Relaxed surfaces of Cu2HgSiS4 (Pmn21)

Miller indices refer to the conventional cell with roughly a = 7.6 Å, b = 6.4 Å, c = 6.2 Å. A slab's termination, or an adsorbate's site, needn't be the most stable one. Unless it was free, the lattice is the bulk crystal's, which may come from another functional.

A (110) slab (12 Cu, 6 Hg, 24 S and 6 Si atoms), relaxed in r2SCAN+rVV10:
48
Lattice="6.2463 0 0 0 9.9247 0 0 0 27.8676" pbc="T T F"
S 3.644 0.318 7.033
S 0.974 7.633 7.55
Hg 5.979 9.762 7.559
Cu 3.055 8.316 8.011
S 3.916 3.58 8.215
S 1.032 1.719 8.717
Si 3.194 1.668 8.653
Cu 6.017 3.544 8.853
S 4.236 6.894 9.222
Si 0.119 7.066 9.427
S 0.954 5.147 9.814
Cu 3.231 4.948 9.9
Cu 0.015 0.762 10.534
S 3.987 0.967 10.54
S 0.587 8.485 10.977
Hg 3.134 8.5 10.97
S 3.72 4.352 12.049
Hg 6.24 4.294 12.075
Cu 3.144 2.153 12.316
S 0.884 1.905 12.37
Cu 0.033 7.791 13.076
S 4.006 7.677 13.25
Si 3.191 5.731 13.607
S 1.062 5.874 13.772
S 4.185 1.159 14.096
Si 0.068 1.302 14.261
S 0.882 9.281 14.617
Cu 3.157 9.167 14.791
S 4.007 5.128 15.498
Cu 0.021 4.88 15.552
S 0.597 2.681 15.819
Hg 3.117 2.739 15.793
Hg 0.011 8.458 16.898
S 3.71 8.473 16.89
S 0.863 6.066 17.328
Cu 3.138 6.271 17.334
Cu 0.108 2.085 17.968
S 4.077 1.886 18.053
Si 3.242 9.891 18.441
S 1.112 0.139 18.646
Cu 2.894 3.489 19.014
S 4.156 5.314 19.15
Si 0.07 5.365 19.215
S 0.793 3.453 19.652
Cu 6.178 8.641 19.856
Hg 2.856 7.195 20.309
S 4.097 9.324 20.318
S 0.521 6.715 20.835

A (010) slab (8 Cu, 4 Hg, 16 S and 4 Si atoms), relaxed in r2SCAN+rVV10:
32
Lattice="6.2463 0 0 0 7.5761 0 0 0 24.9241" pbc="T T F"
S 0.885 1.69 7.009
S 0.885 5.886 7.009
S 4.216 0 7.672
Cu 2.967 1.81 7.764
Cu 2.967 5.766 7.764
Si 0.104 0 8.038
Hg 0.092 3.788 8.202
S 3.771 3.788 8.405
Hg 3.103 0 10.121
S 0.544 0 10.155
Si 3.176 3.788 10.47
S 1.045 3.788 10.614
Cu 0.011 1.885 11.334
Cu 0.011 5.692 11.334
S 3.983 2.066 11.451
S 3.983 5.51 11.451
S 0.86 1.722 13.473
S 0.86 5.854 13.473
Cu 3.134 1.903 13.59
Cu 3.134 5.673 13.59
S 4.168 0 14.311
Si 0.053 0 14.454
S 3.668 3.788 14.769
Hg 6.226 3.788 14.804
S 0.648 0 16.519
Hg 3.215 0 16.722
Si 3.227 3.788 16.887
Cu 6.091 1.978 17.16
Cu 6.091 5.598 17.16
S 1.093 3.788 17.252
S 4.008 2.098 17.915
S 4.008 5.479 17.915

A (101) slab (12 Cu, 6 Hg, 24 S and 6 Si atoms), relaxed in r2SCAN+rVV10 with the first 18 atoms held:
48
Lattice="6.411 0 0 0 9.8191 0 0 0 28.5985" pbc="T T F"
Hg 4.183 2.003 11.889
Hg 2.228 6.912 11.889
S 1.847 1.326 12.71
S 4.564 6.236 12.71
Cu 1.113 3.448 13.125
Cu 5.298 8.358 13.125
S 5.392 3.053 13.91
S 1.019 7.963 13.91
Si 4.367 4.88 14.354
Si 2.044 9.789 14.354
S 2.284 4.547 14.758
S 4.127 9.457 14.758
Cu 5.298 1.45 15.525
Cu 1.113 6.359 15.525
S 1.019 0.755 16.063
S 5.392 5.665 16.063
Hg 2.228 2.939 16.709
Hg 4.183 7.848 16.709
S 4.742 0.119 7.691
S 1.946 5.258 7.791
Hg 2.645 1.192 7.956
Cu 5.111 2.098 8.751
Cu 1.101 7.052 8.846
S 5.294 6.873 8.905
S 0.901 2.211 9.158
Si 1.995 4.124 9.467
Si 4.466 8.673 9.497
S 2.322 8.559 9.905
S 4.08 3.634 9.954
Cu 1.102 0.52 10.722
Cu 5.303 5.476 10.677
S 5.392 9.597 11.208
S 1.002 4.741 11.267
S 1.845 7.173 17.544
S 4.558 2.263 17.557
Cu 5.253 4.433 17.979
Cu 1.31 9.39 18.015
S 5.518 8.948 18.579
S 1.01 3.992 18.693
Si 4.371 0.828 19.176
Si 1.877 5.892 19.29
S 4.041 5.67 19.626
S 2.44 0.343 19.824
Cu 1.072 2.061 19.837
Cu 5.611 7.209 19.917
Hg 4.504 3.617 20.685
S 5.531 1.498 20.908
S 0.987 6.54 21.015

A (120) slab (16 Cu, 8 Hg, 32 S and 8 Si atoms), relaxed in r2SCAN+rVV10:
64
Lattice="6.2463 0 0 0 16.4527 0 0 0 26.8666" pbc="T T F"
S 0.997 15.755 7.057
S 3.657 1.956 7.356
Hg 5.989 1.312 7.735
Cu 3.082 16.273 7.72
S 4.269 14.485 8.232
S 0.938 12.638 8.387
Si 0.149 14.579 8.633
Cu 3.022 12.915 9.121
Si 3.186 2.753 9.302
S 1.025 2.815 9.375
S 3.914 4.703 9.488
S 0.883 8.862 9.977
Cu 6.027 4.523 10.07
Hg 0.09 11.236 10.345
S 3.779 11.338 10.511
S 0.544 15.508 10.548
Hg 3.116 15.512 10.515
Cu 2.958 9.266 10.654
Cu 0.005 1.302 10.773
S 3.968 1.469 10.863
S 0.928 5.832 11.438
S 4.204 7.617 11.418
Cu 3.198 5.558 11.474
Si 0.085 7.801 11.636
Si 3.189 12.192 12.396
Cu 0.026 14.28 12.398
S 1.056 12.249 12.511
S 3.994 14.164 12.559
S 0.868 1.91 12.851
Cu 3.139 2.135 12.897
S 3.704 4.317 13.313
Hg 6.242 4.334 13.323
Hg 3.119 8.63 13.544
S 0.58 8.648 13.553
Cu 0.016 10.829 13.97
S 3.991 11.054 14.015
S 0.87 15.252 14.307
S 4.179 0.715 14.356
Si 0.065 0.772 14.47
Cu 3.149 15.136 14.469
Si 3.208 5.163 15.231
S 1.081 5.347 15.449
S 4.051 7.132 15.428
Cu 0.075 7.406 15.393
S 0.844 11.495 16.003
Cu 3.128 11.662 16.094
Cu 6.081 3.698 16.213
S 3.667 13.908 16.319
S 0.656 1.626 16.356
Hg 6.239 13.905 16.351
Hg 3.213 1.728 16.521
Cu 2.904 8.441 16.797
S 4.006 4.102 16.889
S 0.791 8.261 17.378
S 4.148 10.149 17.491
Si 0.063 10.211 17.565
Cu 6.145 0.049 17.745
Si 3.272 14.837 18.233
S 4.062 0.326 18.479
S 1.146 14.932 18.635
Hg 2.865 11.653 19.132
Cu 6.206 13.144 19.147
S 0.534 11.008 19.511
S 4.12 13.662 19.809

A (112) slab (16 Cu, 8 Hg, 32 S and 8 Si atoms), relaxed in r2SCAN+rVV10 with the first 26 atoms held:
64
Lattice="9.9247 0 0 -1.642 11.6112 0 0 0 24.4501" pbc="T T F"
Si 2.57 9.209 10.415
S 2.191 4.857 10.459
Si 2.821 2.835 10.778
S 0.616 9.911 10.939
Cu -0.909 8.184 11.024
S 8.226 3.81 11.332
Cu 9.204 1.748 11.427
S 7.09 9.301 11.533
S 4.775 3.014 11.635
Hg 5.58 7.226 11.596
Hg 5.594 0.616 12.109
S 1.475 1.776 12.074
S 3.2 8.068 12.115
Cu 1.971 6.13 12.335
S -0.226 6.705 12.634
Cu 0.517 11.305 12.738
Si 8.354 5.084 13.048
S 7.975 0.731 13.092
Si 6.962 10.321 13.411
S 6.399 5.786 13.571
Cu 4.874 4.059 13.657
S 2.443 11.295 13.965
Cu 3.42 9.234 14.06
Hg 1.439 3.1 14.229
S 2.948 5.176 14.165
S -1.008 10.5 14.268
S 9.058 3.52 7.257
Hg -0.527 10.522 7.4
S 6.113 9.029 7.496
S 5.816 2.515 8.041
Si 7.821 2.322 8.392
Si 6.813 7.512 8.623
S 2.557 8.158 8.579
S 2.716 1.852 8.904
Cu 0.387 8.592 8.895
Cu 4.704 0.847 9.03
S 8.796 7.02 8.975
Cu 0.779 0.941 9.203
Hg 0.149 4.381 9.268
S 5.64 5.889 9.341
Cu 3.476 6.278 9.328
S 8.58 0.658 9.439
Cu 6.11 9.834 9.572
Cu 6.406 3.563 9.999
S 3.983 10.786 10.049
S 8.963 3.932 14.743
S 5.612 9.421 14.774
Cu 8.088 1.796 15.118
Hg -0.329 8.053 15.076
S 5.667 2.382 15.226
Cu 6.167 7.314 15.388
S 2.113 8.291 15.661
Cu 0.58 0.46 15.798
Si 4.133 0.871 15.763
Si 2.61 6.279 16.044
S 2.322 1.812 16.267
Cu -0.566 5.501 16.342
Hg 5.182 4.312 16.507
S 7.976 7.119 16.68
S 4.58 6.529 16.984
S 8.957 1.221 17.131
Hg 6.969 0.008 17.169
S 1.386 5.216 17.326
S 2.997 11.301 17.417

A (001) slab (8 Cu, 4 Hg, 16 S and 4 Si atoms), relaxed in r2SCAN+rVV10 with the first 12 atoms held:
32
Lattice="6.411 0 0 0 7.5761 0 0 0 26.4599" pbc="T T F"
Si 2.044 0 12.325
Cu 5.298 1.886 12.287
Hg 2.228 3.788 12.253
Cu 5.298 5.69 12.287
S 4.127 0 12.848
S 1.019 1.692 13.144
S 1.019 5.884 13.144
S 4.564 3.788 13.316
Hg 4.183 0 15.376
Cu 1.113 1.902 15.41
Si 4.367 3.788 15.448
Cu 1.113 5.674 15.41
S 4.515 3.788 6.912
Si 4.361 3.788 8.863
Hg 4.464 0 9.476
Cu 1.095 1.999 9.704
S 2.33 3.788 9.672
Cu 1.095 5.577 9.704
S 5.351 2.184 10.02
S 5.351 5.392 10.02
S 1.926 0 10.169
S 2.294 3.788 15.97
S 5.405 2.099 16.254
S 5.405 5.477 16.254
S 1.873 0 16.429
Cu 5.377 1.361 18.381
Cu 5.377 6.215 18.381
Hg 1.734 3.788 18.476
Si 2.035 0 18.585
S 3.98 0 19.41
S 0.946 1.654 19.435
S 0.946 5.922 19.435

A (111) slab (12 Cu, 6 Hg, 24 S and 6 Si atoms), relaxed in r2SCAN+rVV10 with the first 20 atoms held:
48
Lattice="8.9509 0 0 4.359 8.7985 0 0 0 26.1934" pbc="T T F"
S 4.485 0.141 10.922
Cu 3.556 4.291 10.933
Hg 9.552 1.937 11.209
S 5.205 8.178 11.419
Si 5.791 1.532 11.894
S 11.262 5.814 12.093
Cu 7.329 7.9 12.27
S 7.777 5.656 12.361
S 4.485 3.055 12.643
Cu 12.506 7.566 12.867
Si 9.633 5.108 13.289
S 6.917 0.603 13.468
S 9.796 2.988 13.55
Hg 5.972 4.755 13.886
Cu 2.97 2.377 14.204
S 2.778 0.104 14.313
Cu 8.148 2.016 14.785
S 4.485 6.664 14.775
Hg 9.552 8.461 15.061
S 9.796 5.903 15.271
S 9.057 2.244 6.887
S 6.584 8.019 8.139
Si 9.608 3.457 8.391
S 12.145 8.031 8.489
Cu 8.074 1.489 8.731
S 8.775 5.334 8.722
Cu 2.977 0.82 9.39
Si 5.043 7.376 9.378
S 2.383 2.943 9.567
S 5.093 5.276 9.596
Hg 10.412 6.959 9.886
Cu 7.18 4.825 10.309
S 7.084 2.493 10.472
Si 5.753 8.092 15.787
S 7 3.568 15.928
S 3.434 3.422 16.254
Cu 7.853 5.577 16.32
Cu 2.999 5.78 16.307
S 9.159 0.877 16.505
Si 5.304 2.951 17.127
S 5.591 0.805 17.363
S 6.648 7.069 17.437
Cu 11.963 8.406 17.377
Cu 8.061 8.665 17.79
S 11.181 6.62 18.327
Hg 4.086 5.345 18.903
S 5.663 3.622 19.108
Hg 2.373 1.7 19.182

A (101) slab (12 Cu, 6 Hg, 24 S and 6 Si atoms), relaxed in r2SCAN+rVV10 with the first 16 atoms held:
48
Lattice="6.411 0 0 0 9.8191 0 0 0 27.7782" pbc="T T F"
S 4.564 2.262 11.889
S 1.847 7.172 11.889
Cu 5.298 4.384 12.305
Cu 1.113 9.294 12.305
S 1.019 3.989 13.089
S 5.392 8.899 13.089
Si 4.367 0.906 13.534
Si 2.044 5.816 13.534
S 2.284 0.573 13.938
S 4.127 5.483 13.938
Cu 1.113 2.386 14.705
Cu 5.298 7.295 14.705
S 5.392 1.691 15.242
S 1.019 6.601 15.242
Hg 4.183 3.875 15.889
Hg 2.228 8.784 15.889
S 2.064 1.358 7.068
S 4.347 6.268 7.068
Cu 1.055 3.035 8.018
Cu 5.356 7.944 8.018
S 5.252 3.063 8.165
S 1.159 7.973 8.165
Si 2.053 0.02 8.643
Si 4.359 4.93 8.643
S 2.216 4.61 9.136
S 4.195 9.52 9.136
Cu 5.353 1.545 9.827
Cu 1.058 6.454 9.827
S 1.051 0.751 10.44
S 5.36 5.661 10.44
Hg 2.227 2.958 11.024
Hg 4.184 7.867 11.024
S 1.85 3.2 16.701
S 4.561 8.11 16.701
Cu 5.195 0.442 17.176
Cu 1.216 5.351 17.176
S 0.962 0.041 17.831
S 5.449 4.951 17.831
Si 1.986 1.867 18.404
Si 4.425 6.777 18.404
S 4.047 1.409 18.853
S 2.364 6.319 18.853
Cu 5.391 3.161 19.251
Cu 1.02 8.07 19.251
S 0.977 2.573 20.096
S 5.434 7.483 20.096
Hg 3.328 4.155 20.552
Hg 3.083 9.065 20.552
